Relaxed crystal structures

LaRh3Ge2 (Imma), relaxed in r2SCAN:
{"group": "Imma", "cell": {"a": 7.4, "b": 9.886, "c": 5.707}, "sites": [["La", "4e", 0, 0.25, 0.7079], ["Rh", "4c", 0.25, 0.25, 0.25], ["Rh", "8f", 0.2809, 0, 0], ["Ge", "8h", 0, 0.0805, 0.2036]]}

LaRh3Ge2 (P6/mmm), relaxed in r2SCAN:
{"group": "P6/mmm", "cell": {"a": 5.678, "c": 3.76}, "sites": [["La", "1a", 0, 0, 0], ["Rh", "3g", 0.5, 0, 0.5], ["Ge", "2c", "1/3", "2/3", 0]]}

LaRuRh2Ge2 (Cmmm), relaxed in r2SCAN:
{"group": "Cmmm", "cell": {"a": 5.652, "b": 9.991, "c": 3.715}, "sites": [["La", "2a", 0, 0, 0], ["Ru", "2c", 0.5, 0, 0.5], ["Rh", "4f", 0.25, 0.25, 0.5], ["Ge", "4i", 0, 0.335, 0]]}

La3Rh9Ga2Ge4 (P-62m), relaxed in r2SCAN:
{"group": "P-62m", "cell": {"a": 9.823, "c": 3.762}, "sites": [["La", "3f", 0.6661, 0, 0], ["Ge", "1a", 0, 0, 0], ["Ge", "3f", 0.3357, 0, 0], ["Ga", "2c", "1/3", "2/3", 0], ["Rh", "3g", 0.1661, 0, 0.5], ["Rh", "6k", 0.4977, 0.1667, 0.5]]}

La3Ir9Ge4Si2 (P-62m), relaxed in r2SCAN:
{"group": "P-62m", "cell": {"a": 9.83, "c": 3.744}, "sites": [["La", "3f", 0.6664, 0, 0], ["Ge", "1a", 0, 0, 0], ["Ge", "3f", 0.3352, 0, 0], ["Si", "2c", "1/3", "2/3", 0], ["Ir", "3g", 0.1678, 0, 0.5], ["Ir", "6k", 0.5045, 0.1693, 0.5]]}
